Relaxed structures: P63/mmc CrSb(0001) on Pnma BaCu2Se2(101)

4 cells of CrSb(0001) on 1 of BaCu2Se2(101), with [11-20] along [010]; the film is strained by +0.4% and −0.4% in the plane and +0.0% along its normal. The learned potential PET-MAD placed the film on the substrate, for up to three pairs of terminations. DFT then relaxed up to 6 Å on each side of the interface, with the rest of the substrate held and the rest of the film rigid, and the same atoms of each slab alone.

The interface (16 Ba, 20 Cr, 32 Cu, 20 Sb and 32 Se atoms), relaxed in r2SCAN+rVV10:
120
Lattice="4.1754 0 0 0 14.3544 0 0 0 56" pbc="T T F"
Se 1.056 13.935 7.433
Se 3.129 6.117 7.745
Cu 3.143 0.477 8.135
Ba 1.041 3.623 8.296
Cu 3.129 8.216 8.86
Cu 1.04 6.743 8.959
Ba 3.129 11.834 9.302
Cu 1.048 0.374 9.74
Se 1.045 9.258 9.678
Se 3.131 1.86 10.153
Se 1.043 5.265 10.988
Cu 3.131 4.032 11.224
Se 1.043 13.001 11.48
Ba 3.129 7.47 11.938
Cu 1.044 10.412 11.877
Cu 3.131 12.97 12.743
Ba 1.044 1.601 12.799
Se 3.131 10.409 13.198
Cu 1.044 5.1 13.527
Se 3.131 3.861 13.755
Se 1.044 7.348 14.543
Se 3.131 14.252 14.851
Cu 3.131 8.717 15.042
Ba 1.044 11.634 15.325
Cu 3.131 2.238 15.659
Cu 1.044 0.56 16.149
Ba 3.131 5.519 16.483
Cu 1.044 8.435 16.767
Se 1.044 2.9 16.957
Se 3.131 9.804 17.265
Se 1.044 13.291 18.053
Cu 3.131 12.053 18.281
Se 1.044 6.743 18.61
Ba 3.131 1.198 19.009
Cu 1.044 4.182 19.065
Cu 3.131 6.669 19.867
Ba 1.044 9.654 19.922
Se 3.131 4.108 20.321
Cu 1.044 13.153 20.651
Se 3.131 11.915 20.878
Se 1.044 1.047 21.666
Se 3.131 7.951 21.975
Cu 3.131 2.416 22.165
Ba 1.044 5.332 22.449
Cu 3.131 10.291 22.783
Cu 1.044 8.613 23.273
Ba 3.131 13.572 23.607
Cu 1.044 2.134 23.89
Se 1.044 10.953 24.08
Se 3.131 3.503 24.389
Se 1.044 6.99 25.177
Cu 3.131 5.751 25.404
Se 1.044 0.442 25.734
Ba 3.131 9.251 26.133
Cu 1.044 12.235 26.188
Cu 3.131 0.368 26.991
Ba 1.044 3.352 27.046
Se 3.131 12.161 27.445
Cu 1.044 6.851 27.775
Se 3.131 5.613 28.002
Se 1.044 9.1 28.79
Se 3.131 1.65 29.098
Cu 3.131 10.469 29.289
Ba 1.044 13.385 29.572
Cu 3.132 3.987 29.933
Cu 1.044 2.301 30.404
Ba 3.132 7.268 30.816
Cu 1.045 10.068 31.021
Se 1.044 4.643 31.283
Se 3.134 11.562 31.426
Se 1.045 0.674 32.268
Cu 3.133 13.848 32.539
Se 1.045 8.551 33.061
Ba 3.132 2.865 33.315
Cu 1.043 6.02 33.362
Ba 1.047 11.551 33.861
Se 3.131 5.937 34.654
Cu 3.139 8.713 34.717
Se 3.135 13.57 35.06
Cr 1.054 7.263 36.033
Cu 1.049 2.757 36.213
Cr 1.048 0.185 36.272
Cr 3.136 4.168 36.43
Cr 3.137 11.283 36.395
Sb 3.139 8.739 37.384
Sb 3.136 1.611 37.529
Sb 1.049 5.112 37.855
Sb 1.049 12.251 37.879
Cr 1.051 7.595 38.926
Cr 1.049 0.36 39.039
Cr 3.137 3.908 39.121
Cr 3.137 11.04 39.094
Sb 3.138 6.36 40.398
Sb 3.137 13.489 40.439
Sb 1.049 2.721 40.454
Sb 1.05 9.892 40.454
Cr 1.05 0.33 41.815
Cr 3.137 3.919 41.815
Cr 1.05 7.507 41.815
Cr 3.137 11.096 41.815
Sb 3.137 1.526 43.191
Sb 1.05 5.115 43.191
Sb 3.137 8.703 43.191
Sb 1.05 12.292 43.191
Cr 1.05 0.33 44.567
Cr 3.137 3.919 44.567
Cr 1.05 7.507 44.567
Cr 3.137 11.096 44.567
Sb 1.05 2.722 45.942
Sb 3.137 6.311 45.942
Sb 1.05 9.9 45.942
Sb 3.137 13.488 45.942
Cr 1.05 0.33 47.318
Cr 3.137 3.919 47.318
Cr 1.05 7.507 47.318
Cr 3.137 11.096 47.318
Sb 3.137 1.526 48.694
Sb 1.05 5.115 48.694
Sb 3.137 8.703 48.694
Sb 1.05 12.292 48.694

The strained slab of P63/mmc CrSb(0001) alone (20 Cr and 20 Sb atoms), relaxed in r2SCAN+rVV10:
40
Lattice="4.1754 0 0 0 14.3544 0 0 0 25.6" pbc="T T F"
Cr 1.057 0.282 6.657
Cr 3.144 3.871 6.657
Cr 1.057 7.46 6.657
Cr 3.144 11.048 6.657
Sb 3.144 1.467 7.947
Sb 1.057 5.056 7.947
Sb 3.144 8.645 7.947
Sb 1.057 12.233 7.947
Cr 1.057 0.276 9.356
Cr 3.144 3.865 9.356
Cr 1.057 7.454 9.356
Cr 3.144 11.042 9.356
Sb 1.057 2.673 10.711
Sb 3.144 6.262 10.711
Sb 1.057 9.85 10.711
Sb 3.144 13.439 10.711
Cr 1.057 0.274 12.112
Cr 3.144 3.862 12.112
Cr 1.057 7.451 12.112
Cr 3.144 11.039 12.112
Sb 3.144 1.47 13.488
Sb 1.057 5.058 13.488
Sb 3.144 8.647 13.488
Sb 1.057 12.236 13.488
Cr 1.057 0.274 14.864
Cr 3.144 3.862 14.864
Cr 1.057 7.451 14.864
Cr 3.144 11.039 14.864
Sb 1.057 2.666 16.239
Sb 3.144 6.255 16.239
Sb 1.057 9.843 16.239
Sb 3.144 13.432 16.239
Cr 1.057 0.274 17.615
Cr 3.144 3.862 17.615
Cr 1.057 7.451 17.615
Cr 3.144 11.039 17.615
Sb 3.144 1.47 18.991
Sb 1.057 5.058 18.991
Sb 3.144 8.647 18.991
Sb 1.057 12.236 18.991

The interface (16 Ba, 20 Cr, 32 Cu, 20 Sb and 32 Se atoms), relaxed in r2SCAN+rVV10:
120
Lattice="4.1754 0 0 0 14.3544 0 0 0 56" pbc="T T F"
Se 1.048 4.596 6.793
Cu 3.134 5.086 7.655
Ba 1.041 7.758 7.767
Se 3.13 10.173 8.4
Cu 1.043 11.342 8.627
Se 1.047 13.693 9.262
Se 3.133 6.285 9.807
Cu 3.135 0.284 9.982
Ba 1.044 3.599 9.991
Cu 3.128 8.693 10.423
Cu 1.044 6.883 11.03
Ba 3.13 11.788 11.323
Cu 1.043 0.345 11.566
Se 1.043 9.238 11.747
Se 3.132 1.825 11.899
Se 1.044 5.238 12.833
Cu 3.131 4 13.06
Se 1.044 13.045 13.39
Ba 3.131 7.499 13.789
Cu 1.044 10.483 13.844
Cu 3.131 12.97 14.646
Ba 1.044 1.601 14.702
Se 3.131 10.409 15.101
Cu 1.044 5.1 15.431
Se 3.131 3.861 15.658
Se 1.044 7.348 16.446
Se 3.131 14.252 16.754
Cu 3.131 8.717 16.945
Ba 1.044 11.634 17.228
Cu 3.131 2.238 17.562
Cu 1.044 0.56 18.052
Ba 3.131 5.519 18.386
Cu 1.044 8.435 18.669
Se 1.044 2.9 18.86
Se 3.131 9.804 19.168
Se 1.044 13.291 19.956
Cu 3.131 12.053 20.184
Se 1.044 6.743 20.513
Ba 3.131 1.198 20.912
Cu 1.044 4.182 20.968
Cu 3.131 6.669 21.77
Ba 1.044 9.654 21.825
Se 3.131 4.108 22.224
Cu 1.044 13.153 22.554
Se 3.131 11.915 22.781
Se 1.044 1.047 23.569
Se 3.131 7.951 23.878
Cu 3.131 2.416 24.068
Ba 1.044 5.332 24.352
Cu 3.131 10.291 24.686
Cu 1.044 8.613 25.176
Ba 3.131 13.572 25.51
Cu 1.044 2.134 25.793
Se 1.044 10.953 25.983
Se 3.131 3.503 26.292
Se 1.044 6.99 27.08
Cu 3.131 5.751 27.307
Se 1.044 0.442 27.637
Ba 3.131 9.251 28.036
Cu 1.044 12.235 28.091
Cu 3.131 0.368 28.894
Ba 1.044 3.352 28.949
Se 3.131 12.161 29.348
Cu 1.044 6.851 29.678
Se 3.131 5.613 29.905
Se 1.046 9.049 30.721
Se 3.14 1.535 31.041
Cu 3.143 10.486 31.252
Ba 1.042 13.274 31.578
Cu 3.146 4.054 31.736
Cu 1.055 2.458 31.924
Ba 3.135 7.337 32.659
Cu 1.065 10.299 32.883
Se 1.06 4.576 33.038
Se 3.153 10.994 33.741
Se 1.074 0.111 34.41
Ba 3.157 2.503 34.601
Se 3.164 6.383 35.642
Cu 3.163 13.705 35.562
Cu 1.077 4.849 35.75
Cr 3.164 11.365 36.772
Cr 1.076 0.229 36.931
Cr 1.078 7.492 36.901
Cr 3.165 4.314 37.151
Sb 3.165 1.646 38.097
Sb 3.166 8.892 38.13
Sb 1.077 12.308 38.315
Sb 1.078 5.204 38.612
Cr 1.078 0.43 39.604
Cr 1.079 7.699 39.654
Cr 3.166 11.179 39.684
Cr 3.166 3.96 39.773
Sb 3.166 13.597 41.019
Sb 1.079 2.787 41.083
Sb 3.167 6.452 41.055
Sb 1.079 10.026 41.082
Cr 1.079 0.43 42.446
Cr 3.167 4.019 42.446
Cr 1.079 7.608 42.446
Cr 3.167 11.196 42.446
Sb 3.167 1.627 43.822
Sb 1.079 5.215 43.822
Sb 3.167 8.804 43.822
Sb 1.079 12.392 43.822
Cr 1.079 0.43 45.198
Cr 3.167 4.019 45.198
Cr 1.079 7.608 45.198
Cr 3.167 11.196 45.198
Sb 1.079 2.823 46.573
Sb 3.167 6.411 46.573
Sb 1.079 10 46.573
Sb 3.167 13.589 46.573
Cr 1.079 0.43 47.949
Cr 3.167 4.019 47.949
Cr 1.079 7.608 47.949
Cr 3.167 11.196 47.949
Sb 3.167 1.627 49.325
Sb 1.079 5.215 49.325
Sb 3.167 8.804 49.325
Sb 1.079 12.392 49.325
